Relaxed structures from a DFT study of N on O's site in amorphous InGaZnO4 of low density (5.53 g/cm³)

They can include metastable forms and reference structures, such as a clean host or a free molecule. Learned potentials proposed many of the starting structures, and made any amorphous part.

A periodic cell (24 Ga, 24 In, 96 O and 24 Zn atoms), relaxed in r2SCAN:
168
Lattice="13.157 0 0 0 13.157 0 0 0 13.157" pbc="T T T"
O 0.142 9.694 0.174
O 10.449 9.687 0.199
In 7.078 12.357 0.35
Zn 3.658 12.851 0.285
O 6.888 1.506 0.392
O 8.527 4.557 0.464
O 2.697 4.663 0.487
O 3.547 1.6 0.626
Zn 5.258 2.698 0.627
O 10.76 6.782 0.863
In 2.06 10.244 0.857
Zn 9.355 8.276 1.038
In 5.301 9.777 1.045
Ga 10.518 12.766 0.962
In 8.658 2.447 1.17
In 6.772 6.135 1.229
O 3.418 8.722 1.322
Ga 11.894 10.004 1.32
O 0.788 6.373 1.459
O 3.791 11.378 1.498
Ga 13.115 2.591 1.592
O 5.777 4.274 1.721
O 11.429 3.109 1.899
In 10.107 5.02 1.873
O 9.75 0.785 2.11
O 0.722 0.878 2.071
O 6.516 11.455 2.142
O 11.589 11.688 2.06
Ga 1.987 5.201 2.158
O 5.94 7.992 2.162
Zn 2.528 1.904 2.264
Zn 12.342 7.025 2.301
O 1.292 3.494 2.636
O 8.191 6.245 2.729
O 1.075 10.62 2.667
O 11.819 8.858 2.755
O 8.989 8.955 2.874
O 8.979 3.49 3.03
O 3.492 5.769 3.091
O 4.028 2.752 3.225
Ga 4.785 4.431 3.248
In 3.919 7.945 3.205
In 0.146 12.404 3.282
Zn 10.575 2.256 3.363
O 11.457 5.614 3.391
Zn 3.525 11.865 3.376
In 7.399 8.049 3.807
Ga 6.512 12.233 3.812
Ga 10.449 9.341 3.95
O 4.856 13.148 3.951
O 1.927 7.922 4.074
O 7.954 0.121 4.168
Ga 1.675 9.767 4.223
O 3.537 10.063 4.199
Zn 9.887 12.72 4.191
In 8.045 4.968 4.348
O 2.004 12.671 4.337
Ga 4.452 1.643 4.647
O 5.822 5.005 4.693
Zn 1.398 3.234 4.794
O 5.472 8.169 4.791
O 10.01 10.909 4.826
O 11.987 12.949 4.78
Ga 12.213 4.815 4.858
O 10.155 1.492 5.022
O 0.934 5.152 4.97
O 12.583 2.924 5.078
O 6.464 11.077 5.26
O 8.164 6.835 5.399
O 0.508 10.351 5.446
In 8.097 1.729 5.473
O 2.754 2.002 5.457
O 5.93 2.183 5.501
Ga 1.719 6.769 5.508
O 10.916 8.464 5.51
Zn 4.94 9.947 5.571
Zn 5.266 6.61 5.841
Ga 11.853 1.365 5.93
Ga 2.043 0.353 5.951
O 8.19 3.747 5.959
O 11.378 5.519 6.315
O 3.364 6.511 6.306
Zn 12.742 11.832 6.29
Zn 12.598 9.024 6.364
In 9.862 7.03 6.625
In 6.217 3.906 6.658
O 0.526 7.505 6.683
Zn 9.993 10.355 6.699
O 0.387 0.428 6.773
Zn 7.143 12.029 6.776
O 8.075 0.623 7.223
O 4.433 10.249 7.455
O 11.825 10.637 7.51
O 2.898 13.021 7.537
O 5.788 5.79 7.59
O 11.118 1.334 7.678
In 12.823 5.94 7.814
O 6.786 8.404 7.89
O 9.474 8.787 7.867
O 8.579 11.249 7.876
O 5.851 12.732 8.136
O 8.817 5.854 8.184
Ga 4.22 11.939 8.212
O 6.323 2.784 8.316
In 3.438 6.171 8.347
Zn 9.531 13.099 8.44
O 0.684 2.573 8.51
Ga 7.192 6.668 8.496
Ga 5.229 9.098 8.648
Ga 6.878 1.053 8.697
O 1.451 5.69 8.688
O 11.297 7.022 8.731
Ga 11.981 2.561 8.751
Ga 8.053 9.699 8.773
In 1.427 0.692 8.919
O 11.597 4.357 8.915
O 3.718 4.285 9.123
Ga 10.268 5.563 9.301
Zn 12.183 11.323 9.304
Zn 1.789 3.911 9.358
O 3.99 7.939 9.377
Zn 10.671 8.673 9.431
O 6.364 9.998 9.841
O 0.67 12.146 9.754
O 8.466 0.907 9.874
In 5.335 3.482 10.029
O 3.803 11.694 10.031
O 10.519 12.156 10.037
O 7.091 6.895 10.309
O 5.856 1.412 10.407
O 11.889 1.964 10.485
O 8.912 9.361 10.482
O 2.688 1.318 10.576
O 11.846 9.749 10.594
Zn 4.336 0.348 10.801
O 7.206 3.901 10.87
Zn 2.007 11.344 10.858
O 9.96 5.884 11.089
O 1.278 4.058 11.22
Ga 3.351 8.233 11.157
O 1.832 9.351 11.214
Zn 5.287 10.913 11.239
In 10.466 0.709 11.252
In 7.61 1.969 11.477
In 7.012 8.602 11.559
Ga 0.029 8.977 11.628
In 10.025 10.726 11.616
Zn 12.617 3.244 11.65
O 2.905 6.551 11.73
O 12.79 7.195 11.725
In 7.947 5.576 11.769
O 4.743 9.12 11.944
O 4.465 3.578 12.015
In 2.497 2.67 12.206
Ga 11.288 6.228 12.326
O 5.254 12.533 12.331
O 9.454 2.071 12.422
In 1.039 5.762 12.509
Ga 4.099 5.359 12.579
O 5.711 6.133 12.628
O 1.905 12.077 12.741
O 12.259 4.742 12.752
O 6.851 10.309 12.828
O 11.735 13.007 12.753
O 9.127 12.293 12.871
O 0.541 2.165 13.02
O 8.015 7.425 13.032
Zn 0.447 0.155 13.097

A periodic cell (24 Ga, 24 In, 1 N, 95 O and 24 Zn atoms, charge +1), relaxed in r2SCAN:
168
Lattice="13.157 0 0 0 13.157 0 0 0 13.157" pbc="T T T"
O 10.442 9.6 0.12
O 0.154 9.729 0.097
Zn 3.593 12.95 0.252
In 7.057 12.365 0.431
O 6.842 1.529 0.507
O 8.82 4.447 0.452
O 2.643 4.79 0.495
O 3.607 1.707 0.606
Zn 5.277 2.84 0.552
O 10.765 6.801 0.882
In 2.028 10.351 0.903
Ga 10.521 12.749 0.898
Zn 9.357 8.2 1.101
In 6.58 6.346 1.209
Ga 11.876 10.005 1.234
In 8.626 2.405 1.267
O 3.419 8.868 1.315
In 5.233 9.996 1.339
In 10.607 4.704 1.545
O 0.734 6.377 1.53
Ga 0.177 2.283 1.6
O 5.759 4.4 1.639
O 3.707 11.581 1.588
O 11.653 2.822 1.904
O 11.627 11.69 1.991
O 9.77 0.677 2.16
Ga 1.949 5.206 2.236
Zn 12.275 7.058 2.33
O 5.874 8.156 2.256
O 6.486 11.54 2.25
O 1.048 0.838 2.365
Zn 2.76 1.899 2.351
O 1.41 3.423 2.544
O 7.96 6.345 2.69
O 11.784 8.897 2.708
O 1.047 10.574 2.724
O 8.93 9.003 2.855
O 9.187 3.477 2.993
O 3.515 5.813 3.076
Ga 4.85 4.504 3.241
In 3.912 7.991 3.205
O 4.167 2.807 3.335
O 11.476 5.502 3.286
In 0.152 12.37 3.297
Zn 10.684 2.182 3.399
Zn 3.499 11.976 3.467
In 7.38 8.062 3.852
Ga 10.406 9.393 3.875
Ga 6.471 12.327 3.916
O 4.825 0.063 4.082
O 1.984 7.983 4.093
Zn 9.823 12.738 4.069
O 7.913 0.226 4.158
In 8.192 4.981 4.179
O 3.637 10.097 4.184
Ga 1.776 9.867 4.3
Zn 1.39 3.112 4.641
O 0.984 5.079 4.631
O 1.949 12.339 4.586
Ga 12.251 4.727 4.747
O 5.939 4.99 4.665
Ga 4.497 1.724 4.799
O 10.019 10.953 4.773
O 5.491 8.198 4.889
O 12.085 12.855 4.88
O 10.206 1.391 5.038
O 12.606 2.845 5.072
Ga 1.827 6.604 5.317
O 6.477 11.141 5.328
O 2.697 1.893 5.397
O 8.226 6.808 5.356
O 10.912 8.426 5.38
In 8.169 1.76 5.511
Zn 4.976 9.975 5.625
O 0.54 10.17 5.578
O 5.952 2.178 5.735
O 8.305 3.79 5.845
Zn 5.321 6.554 5.777
Zn 12.704 8.618 5.89
Ga 2.025 0.279 6.027
Ga 11.884 1.274 5.987
O 3.425 6.165 6.099
O 11.436 5.479 6.191
Zn 12.805 11.678 6.358
In 9.908 6.981 6.547
O 0.637 7.257 6.536
Zn 10.038 10.465 6.631
In 6.401 3.989 6.677
Zn 7.129 12.086 6.848
O 0.395 0.322 6.928
O 8.09 0.673 7.266
O 4.498 10.307 7.521
O 5.844 5.857 7.59
O 2.924 13.078 7.618
O 11.115 1.337 7.725
In 12.871 5.782 7.725
O 11.784 10.685 7.717
O 9.597 8.813 7.757
O 8.597 11.25 7.841
In 3.421 5.93 8.137
O 8.863 5.963 8.175
O 6.795 8.518 8.217
O 5.905 12.79 8.243
Ga 4.268 12.005 8.263
O 6.593 3.002 8.439
Zn 9.524 13.128 8.441
O 11.443 7.079 8.543
O 0.633 2.599 8.581
Ga 7.211 6.679 8.599
Ga 6.902 1.18 8.725
O 1.456 5.597 8.682
Ga 5.052 9.028 8.727
Ga 8.255 9.648 8.704
Ga 11.937 2.596 8.807
Zn 11.298 8.967 8.781
O 11.554 4.402 8.871
In 1.438 0.741 8.973
O 3.696 7.789 9.02
O 3.712 4.149 9.101
Ga 10.344 5.732 9.259
Zn 1.768 3.887 9.507
Zn 12.172 11.544 9.456
O 8.439 0.951 9.929
O 3.761 11.884 10.046
O 10.402 12.163 10.018
In 5.399 3.614 10.084
O 0.558 12.42 10.188
O 5.806 1.518 10.387
O 7.12 6.66 10.407
N 5.359 9.424 10.54
O 8.408 9.612 10.537
O 11.703 9.786 10.531
O 2.615 1.455 10.641
O 11.771 2.042 10.55
Ga 2.902 8.12 10.682
O 1.491 9.326 10.724
Zn 4.269 0.503 10.798
Zn 2.087 11.217 10.799
O 10.025 5.993 11.037
In 10.36 0.712 11.21
O 7.113 3.865 11.242
O 1.118 4.091 11.335
Zn 5.369 11.146 11.327
O 4.131 9.308 11.402
In 7.532 1.887 11.588
O 2.693 6.579 11.616
In 6.879 8.426 11.644
Ga 13.03 9.018 11.565
In 9.897 10.657 11.56
O 12.766 7.209 11.724
Zn 12.54 3.208 11.816
In 8.161 5.481 11.874
O 4.404 3.791 12.014
Zn 0.391 0.001 12.259
In 2.473 2.79 12.291
Ga 11.263 6.343 12.328
O 5.28 12.715 12.361
O 9.387 1.902 12.543
Ga 3.981 5.565 12.552
In 0.953 5.799 12.611
O 1.971 12.015 12.643
O 11.661 12.902 12.607
O 5.42 6.618 12.708
O 12.061 4.743 12.896
O 6.53 10.285 12.909
O 9.055 12.178 12.927
O 0.561 1.942 12.967
O 8.021 7.36 13.048

A periodic cell (24 Ga, 24 In, 1 N, 95 O and 24 Zn atoms, charge +1), relaxed in HSE06:
168
Lattice="13.157 0 0 0 13.157 0 0 0 13.157" pbc="T T T"
O 10.441 9.612 0.121
O 0.155 9.733 0.114
Zn 3.598 12.946 0.27
O 8.873 4.423 0.415
In 7.053 12.363 0.42
O 6.852 1.543 0.483
Zn 5.278 2.84 0.545
O 2.644 4.785 0.475
O 3.599 1.711 0.607
O 10.762 6.785 0.869
In 2.019 10.36 0.929
Ga 10.511 12.753 0.891
Zn 9.361 8.194 1.087
In 8.631 2.409 1.242
In 6.527 6.371 1.195
Ga 11.87 10.018 1.239
O 3.414 8.894 1.336
In 5.227 10.01 1.345
In 10.626 4.694 1.538
O 0.748 6.377 1.513
Ga 0.181 2.3 1.611
O 5.736 4.415 1.629
O 3.701 11.58 1.605
O 11.655 2.823 1.902
O 11.638 11.709 1.979
O 9.756 0.685 2.142
Ga 1.97 5.211 2.204
O 6.478 11.561 2.238
Zn 2.758 1.927 2.348
Zn 12.278 7.053 2.31
O 5.853 8.171 2.252
O 1.038 0.858 2.383
O 1.408 3.447 2.554
O 7.891 6.316 2.676
O 11.768 8.896 2.699
O 1.047 10.593 2.744
O 8.924 8.967 2.863
O 9.172 3.485 2.965
O 3.517 5.824 3.065
Ga 4.849 4.513 3.237
In 3.904 8.002 3.207
O 11.499 5.488 3.27
In 0.159 12.387 3.309
Zn 10.65 2.176 3.379
O 4.155 2.827 3.353
Zn 3.5 11.974 3.49
In 7.371 8.031 3.831
Ga 10.396 9.384 3.873
Ga 6.459 12.344 3.906
O 4.821 0.088 4.064
O 1.991 7.985 4.106
Zn 9.801 12.733 4.071
O 7.901 0.234 4.157
In 8.173 4.966 4.159
O 3.631 10.094 4.201
Ga 1.776 9.868 4.309
O 1.949 12.36 4.596
Zn 1.388 3.13 4.675
O 5.933 4.983 4.665
O 0.975 5.08 4.7
Ga 4.496 1.736 4.803
Ga 12.25 4.734 4.753
O 10.016 10.948 4.762
O 5.504 8.188 4.879
O 12.103 12.864 4.89
O 10.198 1.38 5.027
O 12.597 2.855 5.088
Ga 1.821 6.617 5.336
O 8.258 6.792 5.312
O 6.451 11.173 5.325
O 2.704 1.9 5.418
O 10.906 8.45 5.396
In 8.166 1.75 5.515
Zn 4.989 9.964 5.629
O 0.558 10.179 5.591
O 5.952 2.187 5.732
O 8.295 3.775 5.816
Zn 5.318 6.545 5.775
Zn 12.702 8.644 5.91
Ga 2.032 0.288 6.041
Ga 11.874 1.28 5.978
O 3.423 6.193 6.116
O 11.435 5.516 6.179
Zn 12.826 11.688 6.373
In 9.901 6.985 6.532
O 0.634 7.28 6.548
Zn 10.05 10.445 6.626
In 6.417 3.984 6.675
O 0.41 0.322 6.943
Zn 7.124 12.082 6.858
O 8.082 0.672 7.264
O 4.516 10.296 7.535
O 5.877 5.848 7.579
O 2.927 13.063 7.632
O 11.12 1.34 7.714
In 12.861 5.803 7.713
O 11.791 10.677 7.721
O 9.601 8.799 7.767
O 8.6 11.236 7.831
In 3.407 5.936 8.138
O 8.88 5.973 8.164
O 6.801 8.514 8.235
Ga 4.272 11.992 8.269
O 5.901 12.791 8.253
O 6.571 2.991 8.43
Zn 9.514 13.126 8.444
O 0.633 2.57 8.615
O 1.45 5.561 8.627
Ga 7.227 6.673 8.599
O 11.461 7.077 8.576
Ga 6.902 1.179 8.724
Ga 5.056 9.015 8.742
Ga 8.263 9.643 8.704
Ga 11.938 2.597 8.798
O 11.552 4.399 8.825
Zn 11.299 8.962 8.797
In 1.448 0.727 8.981
O 3.689 7.785 9.02
O 3.728 4.185 9.12
Ga 10.354 5.725 9.25
Zn 1.771 3.882 9.496
Zn 12.168 11.532 9.469
O 8.439 0.957 9.922
O 10.399 12.163 10.034
In 5.402 3.603 10.08
O 3.774 11.866 10.054
O 0.561 12.418 10.186
O 5.82 1.522 10.392
O 7.165 6.668 10.406
O 11.73 2.078 10.544
O 8.413 9.626 10.537
O 2.63 1.438 10.643
N 5.349 9.392 10.557
O 11.705 9.785 10.55
Ga 2.895 8.116 10.682
O 1.492 9.324 10.739
Zn 4.29 0.492 10.793
Zn 2.085 11.222 10.808
O 10.038 5.961 11.033
In 10.369 0.717 11.2
O 7.119 3.879 11.224
O 1.137 4.082 11.335
Zn 5.357 11.126 11.339
O 4.139 9.283 11.391
In 7.545 1.91 11.571
O 2.68 6.572 11.603
In 6.895 8.425 11.628
Ga 13.033 9.018 11.584
In 9.895 10.66 11.566
O 12.769 7.211 11.742
Zn 12.562 3.198 11.815
In 8.174 5.48 11.876
O 4.4 3.779 12
In 2.48 2.773 12.279
Ga 11.271 6.326 12.322
Zn 0.39 13.151 12.287
O 5.278 12.708 12.37
O 9.374 1.863 12.535
Ga 3.971 5.549 12.522
In 0.954 5.79 12.602
O 11.652 12.918 12.605
O 5.404 6.6 12.684
O 1.967 12.004 12.66
O 12.085 4.743 12.892
O 6.513 10.284 12.915
O 9.045 12.157 12.94
O 0.572 1.946 12.981
O 7.999 7.352 13.046

A periodic cell (24 Ga, 24 In, 96 O and 24 Zn atoms), relaxed in HSE06:
168
Lattice="13.157 0 0 0 13.157 0 0 0 13.157" pbc="T T T"
O 0.149 9.706 0.189
O 10.452 9.687 0.2
In 7.071 12.348 0.339
Zn 3.659 12.851 0.281
O 6.889 1.513 0.36
O 8.558 4.548 0.444
O 2.699 4.678 0.484
O 3.549 1.608 0.614
Zn 5.266 2.712 0.598
O 10.752 6.759 0.86
In 2.051 10.268 0.894
Zn 9.358 8.266 1.039
Ga 10.505 12.771 0.954
In 8.646 2.457 1.127
In 5.288 9.794 1.061
In 6.745 6.156 1.213
O 3.413 8.758 1.343
Ga 11.889 10.014 1.324
O 0.786 6.365 1.463
O 3.784 11.394 1.512
Ga 13.13 2.594 1.598
O 5.769 4.291 1.705
O 11.45 3.115 1.905
In 10.126 4.993 1.86
O 11.592 11.705 2.048
O 9.725 0.816 2.057
O 0.723 0.882 2.074
O 6.511 11.479 2.133
Zn 2.548 1.935 2.25
Ga 1.996 5.207 2.153
O 5.925 8.007 2.157
Zn 12.331 7.017 2.298
O 1.306 3.5 2.634
O 8.144 6.232 2.711
O 11.8 8.859 2.749
O 1.066 10.63 2.696
O 8.98 8.929 2.889
O 8.974 3.497 2.992
O 3.5 5.78 3.08
O 4.038 2.768 3.24
Ga 4.792 4.442 3.237
In 3.918 7.953 3.205
Zn 10.536 2.232 3.326
In 0.151 12.42 3.285
O 11.446 5.604 3.393
Zn 3.535 11.878 3.397
In 7.39 8.016 3.793
Ga 6.517 12.247 3.807
O 4.867 0.012 3.951
Ga 10.439 9.324 3.957
O 1.95 7.937 4.098
O 7.965 0.12 4.168
Ga 1.69 9.78 4.245
O 3.545 10.072 4.205
Zn 9.891 12.701 4.244
In 8.043 4.955 4.319
O 2.001 12.672 4.348
Ga 4.465 1.659 4.654
O 5.832 4.995 4.684
Zn 1.4 3.248 4.813
O 5.477 8.153 4.781
O 10.007 10.887 4.836
O 12 12.947 4.784
Ga 12.213 4.823 4.863
O 10.16 1.479 5.008
O 0.932 5.167 4.972
O 12.589 2.94 5.099
O 6.453 11.097 5.254
O 8.191 6.815 5.365
In 8.106 1.714 5.477
O 2.763 2.001 5.457
O 5.942 2.187 5.513
Ga 1.723 6.775 5.519
O 10.916 8.467 5.524
O 0.542 10.346 5.486
Zn 4.954 9.937 5.569
Zn 5.26 6.588 5.834
Ga 11.858 1.374 5.924
O 8.201 3.733 5.919
Ga 2.049 0.36 5.955
O 11.388 5.55 6.314
O 3.364 6.507 6.317
Zn 12.763 11.834 6.298
Zn 12.606 9.029 6.377
In 9.854 7.026 6.614
In 6.256 3.904 6.653
O 0.534 7.507 6.695
Zn 10.002 10.331 6.714
O 0.397 0.435 6.769
Zn 7.128 12.02 6.789
O 8.065 0.614 7.217
O 4.449 10.242 7.462
O 11.825 10.65 7.52
O 2.895 13.014 7.541
O 5.822 5.774 7.575
O 11.129 1.349 7.663
In 12.818 5.958 7.818
O 6.787 8.392 7.908
O 9.473 8.765 7.879
O 8.567 11.225 7.879
O 5.835 12.741 8.137
O 8.833 5.861 8.183
Ga 4.214 11.929 8.212
O 6.333 2.798 8.316
In 3.419 6.171 8.346
O 0.692 2.552 8.538
Ga 7.201 6.657 8.502
Zn 9.49 13.066 8.461
Ga 6.863 1.06 8.683
Ga 11.987 2.563 8.742
O 1.447 5.668 8.655
Ga 5.229 9.086 8.656
O 11.317 7.017 8.77
Ga 8.052 9.68 8.783
In 1.439 0.683 8.922
O 11.599 4.356 8.884
O 3.732 4.31 9.135
Ga 10.28 5.557 9.297
Zn 12.18 11.318 9.323
Zn 1.796 3.91 9.359
O 3.981 7.928 9.368
Zn 10.661 8.66 9.454
O 6.361 9.976 9.85
O 0.667 12.157 9.757
O 8.433 0.894 9.86
In 5.342 3.494 10.023
O 3.802 11.691 10.028
O 10.509 12.157 10.064
O 7.109 6.889 10.314
O 5.844 1.433 10.395
O 11.865 1.991 10.479
O 8.905 9.364 10.492
O 2.685 1.305 10.585
O 11.837 9.75 10.614
Zn 4.345 0.345 10.786
O 7.195 3.905 10.886
Zn 2 11.342 10.859
O 9.968 5.866 11.087
Ga 3.33 8.234 11.144
In 10.486 0.714 11.249
O 1.296 4.061 11.227
O 1.812 9.347 11.185
Zn 5.276 10.898 11.244
In 7.605 1.969 11.448
In 6.986 8.588 11.565
Ga 0.025 8.982 11.645
In 10.012 10.72 11.625
Zn 12.643 3.239 11.65
O 2.888 6.56 11.733
In 7.963 5.572 11.771
O 12.791 7.203 11.755
O 4.725 9.106 11.931
O 4.453 3.59 12.001
In 2.505 2.667 12.194
Ga 11.293 6.221 12.323
O 5.257 12.531 12.326
O 9.436 2.046 12.389
In 1.038 5.761 12.516
Ga 4.087 5.365 12.563
O 5.697 6.136 12.621
O 12.273 4.746 12.739
O 6.814 10.295 12.833
O 1.901 12.069 12.752
O 11.726 13.025 12.756
O 9.114 12.263 12.885
O 0.56 2.169 13.029
O 8.004 7.42 13.027
Zn 0.443 0.159 13.109

A periodic cell (24 Ga, 24 In, 1 N, 95 O and 24 Zn atoms, net moment 1 μB), relaxed in r2SCAN:
168
Lattice="13.157 0 0 0 13.157 0 0 0 13.157" pbc="T T T"
O 0.142 9.661 0.197
O 10.483 9.691 0.278
In 7.074 12.356 0.347
Zn 3.664 12.832 0.261
O 6.884 1.504 0.389
O 8.507 4.546 0.453
O 2.716 4.642 0.474
O 3.547 1.578 0.62
Zn 5.252 2.698 0.653
In 2.068 10.225 0.841
O 10.77 6.773 0.875
In 5.308 9.775 1.047
Ga 10.528 12.76 1.005
Zn 9.377 8.266 1.067
In 8.651 2.436 1.185
In 6.791 6.099 1.233
O 3.436 8.709 1.304
Ga 11.94 9.991 1.395
O 0.806 6.37 1.45
O 3.791 11.367 1.484
Ga 13.104 2.589 1.601
O 5.783 4.27 1.755
O 11.415 3.108 1.897
In 10.084 5.023 1.891
O 9.764 0.788 2.141
O 0.712 0.877 2.09
Ga 2.004 5.188 2.14
O 5.959 7.963 2.116
O 6.514 11.446 2.14
O 11.6 11.684 2.102
Zn 2.515 1.91 2.244
Zn 12.358 7.003 2.304
O 1.279 3.5 2.636
O 1.059 10.607 2.648
O 8.215 6.222 2.739
O 11.828 8.83 2.82
O 8.991 8.937 2.897
O 8.962 3.48 3.045
O 3.487 5.762 3.086
O 4.006 2.773 3.201
In 3.921 7.918 3.197
Ga 4.797 4.448 3.294
In 0.154 12.395 3.31
Zn 10.581 2.273 3.38
O 11.472 5.6 3.39
Zn 3.513 11.852 3.359
In 7.379 8.034 3.79
Ga 6.509 12.228 3.807
O 4.847 13.135 3.919
Ga 10.436 9.338 3.98
O 1.926 7.905 4.078
O 7.956 0.106 4.162
Ga 1.662 9.746 4.208
O 3.517 10.058 4.169
Zn 9.895 12.725 4.184
In 8.01 4.965 4.375
O 2.008 12.655 4.353
Ga 4.431 1.632 4.594
O 5.817 5.051 4.734
O 5.455 8.175 4.727
Zn 1.398 3.244 4.796
O 10.009 10.921 4.824
O 11.994 12.952 4.807
Ga 12.214 4.827 4.875
O 10.156 1.494 5.033
O 0.937 5.152 5.022
O 12.581 2.929 5.094
O 6.464 11.089 5.273
In 8.087 1.742 5.428
O 2.752 1.998 5.439
O 5.938 2.191 5.377
O 8.136 6.84 5.406
O 0.463 10.35 5.398
Ga 1.76 6.769 5.537
Zn 4.932 9.944 5.53
O 10.832 8.528 5.617
Ga 11.86 1.367 5.933
Ga 2.054 0.353 5.96
O 8.164 3.74 5.985
Zn 5.393 6.777 6.065
O 11.338 5.545 6.303
O 3.409 6.552 6.337
Zn 12.745 11.823 6.311
Zn 12.603 9.024 6.376
In 6.161 3.843 6.631
In 9.791 7.043 6.676
O 0.52 7.509 6.672
Zn 10.016 10.328 6.699
Zn 7.204 12.046 6.749
O 0.4 0.416 6.793
O 8.018 0.674 7.198
O 4.322 10.243 7.379
O 6.329 8.024 7.528
O 11.84 10.609 7.531
O 2.941 13.061 7.542
O 11.112 1.339 7.689
O 5.708 5.54 7.758
In 12.781 5.965 7.796
O 8.743 11.407 7.862
O 9.274 8.832 7.964
O 6.1 2.623 8.241
O 8.748 5.848 8.196
Ga 4.212 11.904 8.197
O 5.918 12.577 8.221
Zn 9.582 0.088 8.38
In 3.427 6.126 8.365
O 0.652 2.556 8.528
Ga 7.086 6.617 8.495
Ga 5.158 9.038 8.506
Ga 6.854 1.002 8.71
O 1.406 5.681 8.659
O 11.197 7.051 8.66
Ga 11.96 2.576 8.777
In 1.438 0.685 8.925
O 11.559 4.374 8.906
Ga 8.176 10.005 8.928
O 3.625 4.292 9.27
Ga 10.215 5.563 9.293
Zn 12.177 11.314 9.323
Zn 1.712 3.92 9.373
O 3.921 7.936 9.36
Zn 10.602 8.666 9.477
N 6.375 10.064 9.602
O 0.679 12.129 9.744
O 8.476 0.929 9.853
In 5.309 3.453 9.984
O 3.797 11.679 10.02
O 10.541 12.148 10.092
O 7.123 6.998 10.289
O 5.872 1.387 10.439
O 11.849 1.981 10.505
O 2.693 1.293 10.588
O 8.935 9.464 10.6
O 11.853 9.717 10.607
Zn 4.342 0.321 10.806
O 7.22 3.918 10.753
Zn 2.011 11.335 10.86
O 9.945 5.904 11.085
Ga 3.376 8.225 11.144
Zn 5.358 10.881 11.135
O 1.252 4.046 11.244
In 10.451 0.702 11.278
O 1.855 9.347 11.272
In 7.614 2.006 11.464
In 7.062 8.597 11.636
Ga 0.043 8.956 11.646
Zn 12.604 3.231 11.685
In 7.917 5.57 11.746
O 12.787 7.175 11.712
In 10.137 10.766 11.714
O 2.924 6.552 11.753
O 4.811 9.095 11.896
O 4.496 3.549 12.019
In 2.509 2.666 12.199
Ga 11.281 6.216 12.332
O 5.261 12.461 12.308
O 9.444 2.08 12.429
In 1.045 5.758 12.51
Ga 4.121 5.335 12.552
O 5.759 6.079 12.598
O 1.898 12.068 12.741
O 12.251 4.738 12.77
O 11.732 12.976 12.775
O 6.886 10.292 12.857
O 9.134 12.306 12.919
O 0.543 2.152 13.033
Zn 0.448 0.147 13.118
O 8.053 7.393 13.05
